Relaxed point defects in MgSnPAs (Cc)

Each is one defect in a periodic cell, named by the atoms that it adds and removes. Nearby atoms may have rearranged, and its site needn't be the most stable one. Unless it was free, the lattice is the bulk crystal's, which may come from another functional.

One interstitial P atom (As12Mg12P13Sn12, charge -2, atomic moments summing to 0.5 μB), loosely relaxed in r2SCAN:
49
Lattice="-4.2252 8.4811 -5.8368 -8.4951 4.2406 5.8695 8.4802 8.4811 -0.0218" pbc="T T T"
P -1.132 11.636 -4.404
P 3.322 16.039 -4.239
Mg -1.143 13.722 -3.013
Sn 3.272 13.857 -2.962
Sn -1.042 9.593 -2.918
Mg -5.303 9.566 -2.718
As 1.102 5.259 -1.567
As 1.04 13.755 -1.625
P -3.107 5.342 -1.546
P 1.071 9.583 -1.51
As 5.38 9.706 -1.484
P -3.172 13.839 -1.48
As -7.429 13.859 -1.459
As -3.22 18.071 -1.518
P -7.472 9.638 -1.44
As -3.116 9.636 -1.33
Mg 0.903 15.957 -0.205
Mg 1.076 7.439 -0.115
Sn 1.141 11.67 -0.072
Mg -7.59 16.075 -0.057
Sn 0.995 3.192 0.004
Mg -3.2 3.361 0.012
Sn -3.148 7.376 -0.019
Mg -11.721 11.769 -0.007
Sn -3.193 15.916 -0.037
Sn 5.522 7.653 0.12
Sn -7.289 11.688 0.088
Mg -3.247 11.833 0.119
As -5.434 7.008 1.091
P -1.023 7.372 1.396
As 3.243 7.438 1.405
P 3.189 11.57 1.403
As -9.564 11.706 1.446
As -0.983 11.729 1.417
As -5.36 15.941 1.429
P -1.09 15.913 1.366
As -1.109 3.168 1.543
P -5.212 11.636 1.65
P -3.767 10.187 2.638
Mg -1.143 9.506 2.796
Mg -5.339 5.134 2.873
Sn -1.039 5.366 2.939
Mg -9.544 9.506 2.858
Sn 3.193 9.558 2.906
Mg -5.3 13.774 2.935
Sn -0.976 13.878 2.878
Sn -5.172 8.263 3.419
P -7.423 5.37 4.372
P -2.842 9.839 4.668

One interstitial As atom (As13Mg12P12Sn12, charge +1), loosely relaxed in r2SCAN:
49
Lattice="-4.2252 8.4811 -5.8368 -8.4951 4.2406 5.8695 8.4802 8.4811 -0.0218" pbc="T T T"
P -1.212 11.645 -4.397
P 3.242 15.838 -4.298
Sn -1.039 9.568 -2.966
Mg -1.122 13.74 -2.955
Sn 3.234 13.764 -2.894
Sn -1.011 18.062 -2.865
Mg -5.446 9.389 -2.753
Mg 3.207 9.527 -2.805
As 1.113 5.331 -1.512
P -3.137 5.437 -1.486
P 1.034 9.546 -1.518
As -3.186 9.648 -1.503
As 1.042 13.752 -1.468
P -3.176 13.89 -1.491
As -3.175 18.068 -1.415
P -7.485 9.555 -1.285
As 5.742 9.659 -1.282
As -7.41 13.92 -1.271
Sn 1.265 3.01 -0.389
Mg -3.322 11.817 -0.06
Mg 5.02 11.961 -0.05
Sn -3.121 7.508 -0.032
Mg 1.049 7.495 -0.008
Sn 0.968 11.569 -0.033
Mg -11.705 11.791 0.018
Sn -3.123 15.899 0.021
Mg -7.441 7.422 0.062
Sn 5.412 7.353 0.09
Sn -7.353 11.692 0.101
Mg -7.507 16.051 0.187
As -1.004 1.986 0.531
P -1.049 7.549 1.41
P 3.042 11.53 1.359
As -1.192 11.617 1.412
As -5.224 7.414 1.475
As 3.208 7.445 1.466
As -9.553 11.657 1.483
As -5.249 15.844 1.543
P -1.044 15.889 1.458
P -5.258 11.696 1.569
As -2.059 3.384 2.201
Mg -5.035 5.13 2.76
Sn -0.811 13.769 2.767
Mg -9.561 9.483 2.926
Sn -5.192 9.578 2.943
Sn -1.057 5.613 3.002
Mg -1.1 9.534 2.967
P -7.155 5.153 4.106
P -3.158 9.577 4.452

One interstitial As atom (As13Mg12P12Sn12, charge +3), loosely relaxed in r2SCAN:
49
Lattice="-4.2252 8.4811 -5.8368 -8.4951 4.2406 5.8695 8.4802 8.4811 -0.0218" pbc="T T T"
P -1.099 11.683 -4.43
P 3.185 15.845 -4.413
Sn -0.978 9.631 -2.962
Mg -1.048 13.769 -2.989
Sn 3.243 13.761 -3.013
Mg -5.313 9.425 -2.936
Sn -4.983 13.896 -2.852
Sn -0.912 17.987 -2.83
P -3.191 5.276 -1.496
As 1.08 5.376 -1.494
As 5.197 9.449 -1.548
As -3.141 9.605 -1.513
P 1.08 9.635 -1.485
As -7.319 13.766 -1.499
As 1.111 13.851 -1.548
As -3.125 18.048 -1.476
P -7.327 9.478 -1.407
P -3.005 13.818 -1.384
Mg 5.29 11.574 -0.188
Sn -3.064 7.419 -0.138
Sn 1.072 11.743 -0.097
Sn 1.025 3.274 0.018
Sn 5.364 7.355 -0.036
Mg 1.032 7.564 -0.04
Sn -7.363 11.528 0.008
Mg -3.143 11.709 0.037
Sn -3.087 15.914 0.014
Mg 1.009 15.885 0.038
Mg -7.532 16.055 -0.021
Mg -3.234 20.159 0.052
P -1.045 7.399 1.429
As 3.196 7.476 1.406
P -5.279 11.584 1.41
As -5.308 15.839 1.38
As -5.199 7.306 1.494
As -9.51 11.698 1.459
As -0.967 11.667 1.501
P -1.055 15.907 1.493
As -1.109 3.238 1.568
P 3.215 11.715 1.557
As -3.601 5.015 1.825
Mg -5.419 13.675 2.847
Mg -9.58 9.518 2.927
Mg -1.055 9.47 2.896
Sn -1.141 13.842 2.908
Sn -5.232 9.57 2.963
Mg -5.863 5.255 3.207
P -3.142 9.573 4.334
P -7.775 5.363 4.637

One interstitial As atom (As13Mg12P12Sn12, charge -1), loosely relaxed in r2SCAN:
49
Lattice="-4.2252 8.4811 -5.8368 -8.4951 4.2406 5.8695 8.4802 8.4811 -0.0218" pbc="T T T"
As 2.928 16.814 -5.185
P -1.066 11.634 -4.4
P -4.298 7.185 -3.564
Mg -1.227 5.258 -2.927
Sn -1.044 9.566 -2.935
Mg -1.085 13.676 -2.916
Sn -5.184 13.842 -2.922
Sn -1.067 18.001 -2.918
Mg -5.252 9.391 -2.698
Sn 3.354 13.567 -2.704
As 5.143 9.643 -1.693
As 0.986 5.311 -1.494
P -7.462 9.526 -1.464
P 1.05 9.549 -1.512
As -7.36 13.786 -1.467
As 1.072 13.727 -1.444
P -3.143 13.823 -1.426
As -3.222 18.022 -1.448
As -3.057 9.623 -1.287
P -3.072 5.107 -1.185
Sn 4.992 7.434 -0.244
Mg -3.214 20.244 -0.11
Sn 1.084 3.152 -0.01
Sn -3.12 7.346 0.013
Mg 0.908 7.491 -0.042
Sn -7.382 11.612 -0.013
Sn 1.085 11.578 0.01
Sn -3.155 15.875 0.023
Mg 0.964 15.934 -0.027
Mg -7.535 15.973 -0.034
Mg -3.178 11.804 0.093
Mg -3.123 2.991 0.191
As -5.33 7.364 1.4
P -5.321 11.572 1.421
As -9.561 11.654 1.428
As -5.366 15.905 1.395
P -1.088 7.446 1.5
As 3.021 7.364 1.456
P 3.166 11.565 1.459
As -1.038 11.67 1.529
P -1.094 15.902 1.463
As -0.96 3.096 1.629
Mg -5.481 13.711 2.753
Mg -5.273 5.224 2.867
Sn -5.371 9.508 2.869
Mg -1.185 9.502 2.966
Sn -1.02 13.844 2.954
P -7.346 5.408 4.304
P -3.332 9.539 4.321

One interstitial As atom (As13Mg12P12Sn12, charge -3), loosely relaxed in r2SCAN:
49
Lattice="-4.2252 8.4811 -5.8368 -8.4951 4.2406 5.8695 8.4802 8.4811 -0.0218" pbc="T T T"
P -1.126 11.631 -4.4
P 3.408 16.078 -4.122
Mg -1.134 13.725 -3.004
Sn 3.306 13.834 -2.958
Sn -1.04 9.574 -2.935
Mg -5.255 9.599 -2.615
As 1.067 5.245 -1.593
As 1.07 13.802 -1.623
As -7.486 13.945 -1.575
As -3.285 18.051 -1.588
P -3.092 5.318 -1.517
P 1.084 9.576 -1.541
P -7.51 9.663 -1.497
P -3.181 13.816 -1.481
As 5.367 9.633 -1.45
As -3.048 9.634 -1.269
Mg 1.078 7.423 -0.16
Mg 0.924 16.009 -0.191
Sn 1.124 11.683 -0.112
Sn -7.417 11.782 -0.095
Sn -3.221 15.91 -0.056
Mg -3.319 20.222 -0.072
Sn 1.001 3.186 -0.018
Mg -3.192 3.308 0.012
Sn -3.156 7.352 -0.009
Mg -7.508 16.046 0.033
Sn 5.612 7.593 0.207
Mg -3.368 11.828 0.16
As -5.426 7.195 1.179
As 3.245 7.402 1.35
P -1.105 15.918 1.342
P -1.013 7.341 1.362
P -5.503 11.592 1.392
P 3.171 11.576 1.371
As -9.615 11.717 1.377
As -1.024 11.74 1.367
As -1.095 3.127 1.547
As -5.288 15.83 1.542
Mg -1.211 9.492 2.688
Mg -5.408 5.187 2.784
Mg -9.562 9.523 2.819
Sn -1.033 5.345 2.914
Sn 3.162 9.529 2.856
Mg -5.28 13.528 2.912
Sn -1.015 13.877 2.869
As -3.703 10.476 3.007
Sn -5.075 8.404 3.536
P -7.447 5.359 4.348
P -2.395 9.75 4.929

One interstitial As atom (As13Mg12P12Sn12, charge +2, atomic moments summing to 0.5 μB), loosely relaxed in r2SCAN:
49
Lattice="-4.2252 8.4811 -5.8368 -8.4951 4.2406 5.8695 8.4802 8.4811 -0.0218" pbc="T T T"
P -1.007 11.632 -4.407
P 3.195 15.874 -4.421
Mg -1.033 13.723 -2.969
Sn 3.248 13.8 -2.994
Mg -1.081 5.253 -2.902
Mg -5.281 9.441 -2.914
Sn -0.981 9.594 -2.913
Sn -5 13.849 -2.885
Sn -0.963 17.967 -2.857
P -3.194 5.282 -1.481
As 1.083 5.359 -1.454
P -7.361 9.545 -1.467
As 5.221 9.452 -1.548
As -7.33 13.731 -1.497
As 1.113 13.872 -1.508
As -3.144 18.022 -1.455
As -3.134 9.537 -1.449
P 1.082 9.626 -1.442
P -3.022 13.794 -1.396
Mg 5.397 11.576 -0.202
Sn 1.041 11.743 -0.072
Mg -7.512 16.045 -0.073
Sn 1.145 3.209 0.007
Sn -3.125 7.358 -0.011
Sn 5.358 7.356 -0.025
Mg -7.505 7.514 0.014
Mg 1.019 7.54 -0.006
Sn -7.386 11.552 0.024
Mg -3.187 11.694 0.029
Sn -3.093 15.883 0.022
Mg -11.684 11.677 0.06
As 3.193 7.416 1.422
As -5.319 7.577 1.433
P -5.312 11.723 1.419
As -5.322 15.894 1.376
As -0.99 3.18 1.5
P -1.051 7.393 1.463
P 3.201 11.582 1.481
As -9.517 11.665 1.503
As -1.016 11.654 1.5
P -1.061 15.892 1.501
As -3.623 4.681 1.942
Mg -5.859 5.545 2.929
Mg -1.078 9.464 2.919
Sn -5.281 9.701 2.93
Mg -5.429 13.777 2.877
Sn -1.106 13.819 2.924
P -3.19 9.597 4.318
P -7.631 5.322 4.541

One interstitial As atom (As13Mg12P12Sn12, charge -2, atomic moments summing to 0.5 μB), loosely relaxed in r2SCAN:
49
Lattice="-4.2252 8.4811 -5.8368 -8.4951 4.2406 5.8695 8.4802 8.4811 -0.0218" pbc="T T T"
P -1.136 11.618 -4.397
P 3.357 16.065 -4.195
Mg -1.124 13.718 -3.022
Sn 3.3 13.867 -2.954
Sn -1.039 9.584 -2.907
Mg -5.285 9.583 -2.679
As 1.112 5.247 -1.554
As 1.059 13.751 -1.631
P -3.088 5.331 -1.53
P -7.485 9.628 -1.451
P 1.069 9.574 -1.5
As 5.368 9.657 -1.479
As -7.458 13.879 -1.495
P -3.164 13.856 -1.507
As -3.2 18.074 -1.507
As -3.096 9.629 -1.305
Mg 0.901 15.945 -0.207
Mg 1.081 7.43 -0.108
Sn 1.132 11.669 -0.072
Sn 0.993 3.176 0.002
Mg -3.197 3.327 -0.001
Sn -3.142 7.363 -0.008
Sn -7.399 11.711 0.005
Mg -11.733 11.774 -0.004
Sn -3.187 15.912 -0.032
Mg -7.563 16.043 0
Mg -3.27 11.862 0.077
Sn 5.561 7.626 0.159
As -5.433 7.053 1.1
P -1.02 7.37 1.404
As 3.255 7.43 1.401
P 3.19 11.572 1.391
As -1.01 11.703 1.403
P -5.363 11.788 1.44
P -1.084 15.891 1.368
As -1.112 3.149 1.543
As -9.586 11.691 1.458
As -5.326 15.941 1.463
As -3.783 10.342 2.662
Mg -5.368 5.149 2.835
Mg -1.115 9.487 2.822
Sn -1.04 5.353 2.927
Mg -9.526 9.48 2.864
Sn 3.191 9.556 2.885
Mg -5.32 13.761 2.935
Sn -0.994 13.849 2.876
Sn -5.136 8.286 3.441
P -7.429 5.36 4.36
P -2.752 9.782 4.772

One interstitial Sn atom (As12Mg12P12Sn13, charge +4), relaxed in r2SCAN:
49
Lattice="-4.2252 8.4811 -5.8368 -8.4951 4.2406 5.8695 8.4802 8.4811 -0.0218" pbc="T T T"
P -1.045 11.707 -4.456
P 3.229 15.882 -4.366
Sn -1.011 9.573 -3.211
Mg -5.486 9.514 -2.986
Sn 3.241 13.791 -2.966
Mg -1.072 13.709 -2.919
Sn -1.02 18.016 -2.893
Sn -5.218 13.712 -2.789
As 1.071 5.268 -1.588
P -3.164 5.192 -1.54
As -3.094 9.471 -1.462
P -3.133 13.864 -1.473
As 1.102 13.92 -1.521
As 5.244 9.522 -1.367
P -7.429 9.562 -1.436
P 0.935 9.676 -1.427
As -7.412 13.81 -1.447
As -3.136 18.01 -1.39
Sn 1.122 3.187 -0.051
Mg 1.171 7.298 -0.056
Sn -3.296 7.137 -0.031
Mg -7.468 7.528 0.043
Sn -7.352 11.632 -0.031
Mg -3.321 11.863 0
Sn 1.271 11.887 0.005
Mg -7.442 15.977 -0.013
Mg -3.26 20.217 -0.012
Mg -3.214 3.24 0.06
Sn 5.371 7.355 0.052
Sn -1.046 9.544 0.145
Sn -3.193 15.856 0.066
P -1.109 7.322 1.359
As -9.525 11.603 1.386
As -1.001 11.786 1.428
P -1.088 15.809 1.435
As -1.007 3.212 1.45
As -5.336 7.377 1.51
As 3.21 7.395 1.487
P -5.328 11.622 1.472
P 3.223 11.622 1.517
As -5.356 15.846 1.515
Mg -9.59 9.454 2.869
Sn -5.225 9.56 2.91
Mg -5.299 13.658 2.936
Mg -5.364 5.216 2.966
Mg -1.097 9.43 3.143
Sn -1.096 14.001 3.143
P -7.442 5.329 4.424
P -3.214 9.582 4.411

One interstitial Sn atom (As12Mg12P12Sn13, charge +2), loosely relaxed in r2SCAN:
49
Lattice="-4.2252 8.4811 -5.8368 -8.4951 4.2406 5.8695 8.4802 8.4811 -0.0218" pbc="T T T"
P -1.04 11.671 -4.437
P 3.157 15.859 -4.407
Mg -5.409 9.464 -2.977
Sn -0.969 9.616 -2.996
Mg -1.008 13.737 -2.974
Mg -1.086 5.277 -2.883
Sn 3.218 13.804 -2.947
Sn -0.992 18.014 -2.915
Sn -4.966 13.81 -2.695
As 5.237 9.373 -1.612
As -3.185 9.793 -1.631
As 1.082 5.352 -1.464
P -7.417 9.51 -1.452
P 1.037 9.559 -1.472
As 1.091 13.795 -1.469
As -3.162 18.029 -1.473
P -3.205 5.385 -1.445
As -7.32 13.776 -1.376
P -2.929 13.839 -1.318
Mg 5.229 11.479 -0.256
Sn -3.188 7.68 -0.198
Sn 1.099 3.219 -0.005
Sn 5.326 7.323 -0.027
Mg 0.958 7.502 0.01
Sn -7.394 11.543 0.013
Sn 1.101 11.639 -0.042
Mg 0.984 15.932 0.009
Mg -7.442 16.009 0.018
Mg -3.263 20.162 0.03
Mg -3.162 11.755 0.106
Sn -3.069 15.943 0.073
As 3.157 7.421 1.416
P -5.321 11.606 1.428
As -1.063 3.228 1.485
Sn -3.275 5.228 1.52
P -1.157 7.328 1.462
As -5.289 7.415 1.477
As -0.982 11.612 1.51
P 3.195 11.644 1.455
As -9.554 11.66 1.469
As -5.27 15.887 1.471
P -1.035 15.909 1.544
Mg -1.104 9.417 2.926
Mg -5.448 13.679 2.867
Sn -1.057 13.795 2.905
Sn -5.258 9.594 2.957
Mg -5.61 5.206 3.156
P -3.181 9.534 4.36
P -7.614 5.334 4.543

One interstitial Sn atom (As12Mg12P12Sn13, charge +1, atomic moments summing to 0.6 μB), relaxed in r2SCAN:
49
Lattice="-4.2252 8.4811 -5.8368 -8.4951 4.2406 5.8695 8.4802 8.4811 -0.0218" pbc="T T T"
P -1.02 11.684 -4.471
P 3.114 15.846 -4.428
Mg -5.511 9.483 -3.059
Sn -1.003 9.637 -3.025
Mg -1.102 5.291 -2.869
Mg -1.006 13.714 -2.946
Sn 3.212 13.798 -2.943
Sn -1.039 18.013 -2.922
Sn -4.791 13.837 -2.634
As -3.287 9.919 -1.792
As 5.243 9.427 -1.571
P -3.218 5.461 -1.462
P -7.455 9.497 -1.451
P 0.992 9.533 -1.474
As 1.064 5.335 -1.45
As -7.234 13.774 -1.398
As 1.092 13.76 -1.448
As -3.186 17.978 -1.438
P -2.799 13.756 -1.154
Sn -3.181 7.837 -0.294
Mg 5.217 11.571 -0.222
Sn 1.094 3.184 -0.015
Sn 5.274 7.325 -0.035
Mg 0.906 7.478 0.023
Sn -7.405 11.559 -0.009
Sn 1.096 11.593 -0.011
Mg 0.986 15.914 0.02
Mg -7.425 15.99 -0.013
Mg -3.284 20.15 0.021
Sn -3.036 15.903 0.122
Mg -3.169 11.666 0.161
As -5.264 7.439 1.436
As 3.114 7.395 1.432
P -5.35 11.609 1.446
P 3.192 11.624 1.449
As -1.056 3.276 1.475
Sn -3.109 5.385 1.492
P -1.214 7.291 1.459
As -9.568 11.66 1.459
As -5.272 15.875 1.474
As -0.977 11.552 1.557
P -1.008 15.898 1.595
Sn -5.299 9.579 2.944
Mg -5.455 13.682 2.893
Sn -1.043 13.762 2.931
Mg -1.124 9.349 2.958
Mg -5.505 5.211 3.082
P -3.22 9.542 4.351
P -7.533 5.304 4.495

P in place of one Mg atom (As12Mg11P13Sn12, charge +3), relaxed in r2SCAN:
48
Lattice="-4.2252 8.4811 -5.8368 -8.4951 4.2406 5.8695 8.4802 8.4811 -0.0218" pbc="T T T"
P 3.061 15.856 -4.398
P -0.951 11.576 -4.332
Mg -1.162 5.298 -2.923
Sn -1.043 9.437 -2.942
Mg -5.38 9.46 -2.938
Mg -1.131 13.627 -2.892
Sn -5.132 13.793 -2.891
Sn 3.2 13.787 -2.935
P -3.209 5.338 -1.453
P -7.467 9.484 -1.508
As -3.179 9.594 -1.492
As 5.302 9.588 -1.474
As 1.054 13.698 -1.463
As -7.365 13.815 -1.52
As 1.072 5.479 -1.355
P -3.127 13.852 -1.402
As -3.211 18.062 -1.369
P 1.066 9.314 -1.311
Sn -3.12 7.436 -0.083
Sn 5.328 7.376 -0.141
Sn -7.387 11.604 -0.094
Mg -3.227 3.273 0.026
P 1.029 7.465 -0.001
Mg -11.795 11.822 0.035
Mg -3.205 11.753 0.004
Mg -7.42 15.937 0.001
Mg 1.047 15.913 -0.005
Sn 1.153 3.147 0.131
Sn 1.074 11.593 0.099
Sn -3.11 15.9 0.087
P -0.826 7.413 1.305
As 2.998 7.381 1.358
As -9.553 11.614 1.386
P -5.334 11.651 1.387
As -1.042 3.189 1.481
As -5.228 7.433 1.498
P 3.167 11.633 1.463
As -1.085 11.679 1.523
As -5.298 15.859 1.518
P -1.009 15.917 1.508
Mg -5.341 5.247 2.934
Mg -1.044 9.505 2.921
Sn 3.109 9.612 2.947
Sn -5.216 9.653 2.885
Mg -5.325 13.644 2.931
Sn -1.014 13.867 2.957
P -3.188 9.523 4.343
P -7.409 5.439 4.407

P in place of one Mg atom (As12Mg11P13Sn12, charge +1, atomic moments summing to 1 μB), loosely relaxed in r2SCAN:
48
Lattice="-4.2252 8.4811 -5.8368 -8.4951 4.2406 5.8695 8.4802 8.4811 -0.0218" pbc="T T T"
P 3.226 15.848 -4.395
P -0.983 11.573 -4.344
Mg -1.11 13.716 -2.987
Mg -1.076 5.267 -2.867
Mg -5.372 9.464 -2.946
Sn -1.047 9.489 -2.904
Sn 3.242 13.794 -2.934
Mg 3.127 9.4 -2.831
P -7.451 9.543 -1.497
As -3.214 9.569 -1.47
As -7.349 13.821 -1.521
P -3.13 13.825 -1.459
As 1.059 13.807 -1.502
P -3.185 5.322 -1.448
As 5.327 9.54 -1.439
As -3.178 18.002 -1.435
As 1.093 5.371 -1.312
P 0.976 9.446 -1.267
Sn 1.173 3.073 0.031
Mg -3.218 3.248 0.022
Sn 5.407 7.345 -0.042
Sn -3.217 7.404 -0.042
Mg -7.486 7.499 0.012
P 0.827 7.597 -0.009
Sn -7.349 11.637 -0.048
Mg -11.682 11.7 0.024
Mg -3.227 11.745 -0.003
Sn 1.08 11.695 0.049
Mg -7.425 15.944 0.012
Sn -3.135 15.859 0.06
As 3.09 7.415 1.284
P -1.005 7.471 1.307
As -1.017 3.171 1.445
As -5.331 7.442 1.51
As -9.496 11.619 1.457
P 3.166 11.645 1.451
P -5.308 11.654 1.462
As -1.079 11.701 1.482
As -5.305 15.833 1.543
P -1.05 15.908 1.504
Mg -5.34 5.241 2.93
Sn -0.923 5.337 2.872
Mg -1.063 9.523 2.898
Sn 3.168 9.554 2.876
Sn -5.256 9.619 2.964
Sn -1.021 13.843 2.957
P -7.412 5.287 4.396
P -3.154 9.527 4.353

Mg in place of one P atom (As12Mg13P11Sn12, charge +1), loosely relaxed in r2SCAN:
48
Lattice="-4.2252 8.4811 -5.8368 -8.4951 4.2406 5.8695 8.4802 8.4811 -0.0218" pbc="T T T"
P -1.086 11.648 -4.364
Mg -5.35 9.195 -2.91
Sn -1.024 9.588 -2.905
Sn -5.262 13.716 -2.86
Mg -1.072 13.77 -2.925
Mg -1.122 5.187 -2.831
Sn 3.384 14.281 -2.736
As 5.177 9.7 -1.623
P -7.46 9.515 -1.475
As -3.199 9.459 -1.463
P 1.03 9.572 -1.451
As 1.109 13.784 -1.489
As 1.065 5.323 -1.421
As -7.417 13.78 -1.394
P -3.169 13.774 -1.442
As -3.25 17.981 -1.415
P -3.109 5.265 -1.272
Mg -11.238 11.805 -0.231
Sn 1.07 3.16 0.032
Mg 1.013 7.503 0.013
Sn 5.427 7.673 -0.021
Sn -7.339 11.581 0.009
Mg -3.23 11.673 -0.016
Sn 1.102 11.658 -0.013
Mg 0.98 15.919 -0.018
Mg -7.526 15.99 0.029
Mg -3.222 3.192 0.106
Sn -3.062 7.352 0.085
Sn -3.147 15.797 0.075
Mg -5.385 18.36 0.165
As -5.295 7.443 1.446
As 3.203 7.46 1.424
P -1.019 7.323 1.541
As -1.06 11.641 1.457
P -5.297 11.656 1.468
P 3.134 11.684 1.498
P -1.064 15.89 1.472
As -1.046 3.003 1.554
As -9.461 11.608 1.565
As -5.306 16.164 1.556
Mg -5.491 13.797 2.842
Mg -5.359 5.315 2.936
Mg -1.209 9.456 2.858
Sn -5.303 9.576 2.93
Sn 3.197 9.599 2.877
Sn -1.097 13.816 2.905
P -7.486 5.391 4.362
P -3.252 9.668 4.423

Mg in place of one P atom (As12Mg13P11Sn12, charge +3), relaxed in r2SCAN:
48
Lattice="-4.2252 8.4811 -5.8368 -8.4951 4.2406 5.8695 8.4802 8.4811 -0.0218" pbc="T T T"
P -1.1 11.636 -4.336
Sn 3.212 14 -3.004
Mg -1.16 5.181 -2.872
Sn -1.051 9.58 -2.905
Sn -5.386 13.772 -2.865
Mg 3.039 9.523 -2.841
Mg -1.193 13.662 -2.808
Mg -5.455 9.653 -2.746
As -3.225 9.519 -1.476
As 1.05 13.819 -1.476
As 1.03 5.251 -1.423
P -3.237 5.361 -1.433
P -7.565 9.531 -1.405
P 0.983 9.534 -1.393
As 5.274 9.565 -1.391
As -7.582 13.7 -1.365
P -3.314 13.821 -1.416
As -3.208 18.074 -1.345
Mg -9.981 11.802 -1.228
Sn -3.142 7.397 0.031
Mg 0.91 7.428 0.02
Sn 5.327 7.369 -0.011
Sn 1.03 11.65 0.01
Mg -3.291 11.72 -0.002
Mg 5.087 11.786 0.037
Mg 0.917 15.929 0.018
Sn 1.061 3.111 0.069
Sn -3.179 15.844 0.093
Mg -7.49 15.916 0.102
Sn -7.332 11.562 0.159
Mg -3.866 20.096 0.464
As -1.163 3.154 1.44
As 3.168 7.29 1.436
As -5.346 7.577 1.414
P -1.123 7.365 1.535
As -9.664 11.62 1.503
As -1.132 11.618 1.467
P -1.097 15.832 1.527
P -5.3 11.672 1.588
P 3.041 11.675 1.61
As -5.305 15.962 1.575
Sn 3.13 9.439 2.842
Mg -5.504 5.514 2.85
Sn -1.104 13.75 2.944
Mg -1.14 9.467 2.961
Sn -5.283 9.604 3.038
P -3.191 9.519 4.467
P -7.582 5.163 4.59

Mg in place of one P atom (As12Mg13P11Sn12, charge -1), loosely relaxed in r2SCAN:
48
Lattice="-4.2252 8.4811 -5.8368 -8.4951 4.2406 5.8695 8.4802 8.4811 -0.0218" pbc="T T T"
P -1.16 11.614 -4.353
Mg -1.298 5.254 -2.89
Sn -1.228 9.531 -2.918
Mg 3.069 9.705 -2.861
Mg -1.143 13.727 -2.906
Sn 3.293 14.323 -2.856
Sn -5.382 13.682 -2.79
Mg -5.472 9.262 -2.714
As 0.967 5.254 -1.529
P 0.914 9.537 -1.468
P -7.669 9.613 -1.465
As 1.049 13.78 -1.473
As 5.238 9.629 -1.444
P -3.253 13.858 -1.417
As -3.195 18.079 -1.432
P -3.236 5.273 -1.252
As -3.288 9.534 -1.321
Mg -9.761 11.629 -1.187
As -7.554 13.622 -1.243
Sn 5.661 7.4 -0.1
Mg 0.871 15.972 -0.075
Sn 1.017 3.104 0.007
Mg 0.953 7.407 -0.042
Sn 1.022 11.651 0.016
Mg -3.2 11.772 0.031
Sn -3.117 7.356 0.112
Mg -7.508 15.929 0.111
Sn -3.26 15.921 0.088
Mg -3.291 3.203 0.174
Mg -4.071 20.249 0.263
Sn -7.283 11.461 0.513
As 3.288 7.224 1.184
As -5.387 7.569 1.408
As -10.157 11.642 1.466
As -1.105 11.63 1.521
P -1.137 15.91 1.475
As -1.095 2.976 1.586
P -1.059 7.294 1.575
P 3.051 11.598 1.594
As -5.354 16.207 1.607
P -5.035 11.792 1.709
Sn 3.127 9.29 2.716
Mg -5.42 5.464 2.857
Sn -1.132 13.84 2.922
Mg -1.183 9.428 2.975
Sn -5.245 9.649 3.012
P -7.522 5.208 4.444
P -3.232 9.476 4.444

Mg in place of one P atom (As12Mg13P11Sn12, charge +2, atomic moments summing to 0.6 μB), loosely relaxed in r2SCAN:
48
Lattice="-4.2252 8.4811 -5.8368 -8.4951 4.2406 5.8695 8.4802 8.4811 -0.0218" pbc="T T T"
P -1.083 11.644 -4.355
Mg 3.023 9.515 -2.993
Mg -5.366 9.355 -2.894
Sn -1.017 9.583 -2.915
Mg -1.083 13.735 -2.895
Sn -5.262 13.754 -2.872
Mg -1.09 5.193 -2.846
Sn 3.33 14.171 -2.78
As 5.224 9.68 -1.572
P -7.464 9.523 -1.459
As -3.195 9.473 -1.482
P 1.033 9.582 -1.452
As 1.091 13.818 -1.46
As 1.09 5.326 -1.415
As -7.412 13.779 -1.408
P -3.181 13.777 -1.445
As -3.243 17.975 -1.415
P -3.11 5.318 -1.337
Mg -11.223 11.787 -0.207
Sn 1.085 3.162 0.029
Mg 0.991 7.514 -0.004
Sn 5.273 7.598 -0.041
Sn -7.323 11.6 0.01
Mg -3.226 11.678 -0.031
Sn 1.104 11.657 -0.015
Mg 0.994 15.949 0.016
Mg -3.254 3.247 0.072
Sn -3.078 7.377 0.067
Sn -3.116 15.787 0.071
Mg -7.525 15.939 0.053
Mg -5.376 18.296 0.141
As -1.062 11.649 1.442
As -1.064 3.081 1.5
P -1.031 7.345 1.516
As -5.282 7.434 1.466
As 3.155 7.446 1.479
P -5.273 11.652 1.467
P 3.132 11.694 1.49
P -1.056 15.879 1.492
As -9.429 11.606 1.569
As -5.286 16.092 1.552
Mg -1.189 9.467 2.839
Sn -5.306 9.582 2.917
Sn 3.202 9.627 2.89
Sn -1.067 13.8 2.909
Mg -5.362 5.304 2.955
P -7.479 5.375 4.389
P -3.236 9.627 4.442

Mg in place of one As atom (As11Mg13P12Sn12, charge +1), loosely relaxed in r2SCAN:
48
Lattice="-4.2252 8.4811 -5.8368 -8.4951 4.2406 5.8695 8.4802 8.4811 -0.0218" pbc="T T T"
P -1.193 11.684 -4.443
P 3.215 16.065 -4.365
Mg -5.177 10.488 -3.441
Sn 3.309 13.788 -3.071
Sn -0.967 9.649 -3.018
Sn -5.353 13.529 -2.96
Mg -1.138 13.738 -2.959
Mg 3.174 9.536 -2.924
Mg -5.418 8.04 -1.741
P -7.281 9.793 -1.66
As -3.191 9.624 -1.561
As 1.141 13.958 -1.561
P -3.126 5.446 -1.507
P 1.062 9.643 -1.498
As 5.409 9.616 -1.48
P -3.229 13.832 -1.525
As -3.121 18.096 -1.476
As 1.062 5.243 -1.386
As -7.435 13.961 -1.428
Mg 5.197 11.82 -0.171
Mg 0.988 7.512 -0.06
Sn 1.146 11.748 -0.077
Sn -3.181 15.881 -0.094
Sn 5.35 7.444 -0.029
Sn -3.006 7.472 0.041
Mg -11.673 11.825 -0.038
Sn -7.375 11.795 -0.008
Mg -3.231 11.796 -0.031
Mg -7.612 16.115 0.001
Mg 0.777 16.158 -0.014
Sn 0.814 2.974 0.052
As -5.331 7.536 1.282
As 3.179 7.45 1.41
As -1.018 11.653 1.372
P 3.233 11.71 1.382
As -5.357 15.904 1.368
P -1.024 7.297 1.516
As -9.526 11.677 1.457
P -5.307 11.702 1.458
P -1.188 15.92 1.47
Mg -5.287 5.339 2.824
Sn 3.228 9.628 2.823
Mg -9.51 9.536 2.941
Mg -1.055 9.473 2.878
Sn -5.314 9.632 2.931
Sn -0.957 13.794 2.854
P -7.347 5.327 4.233
P -3.166 9.651 4.318
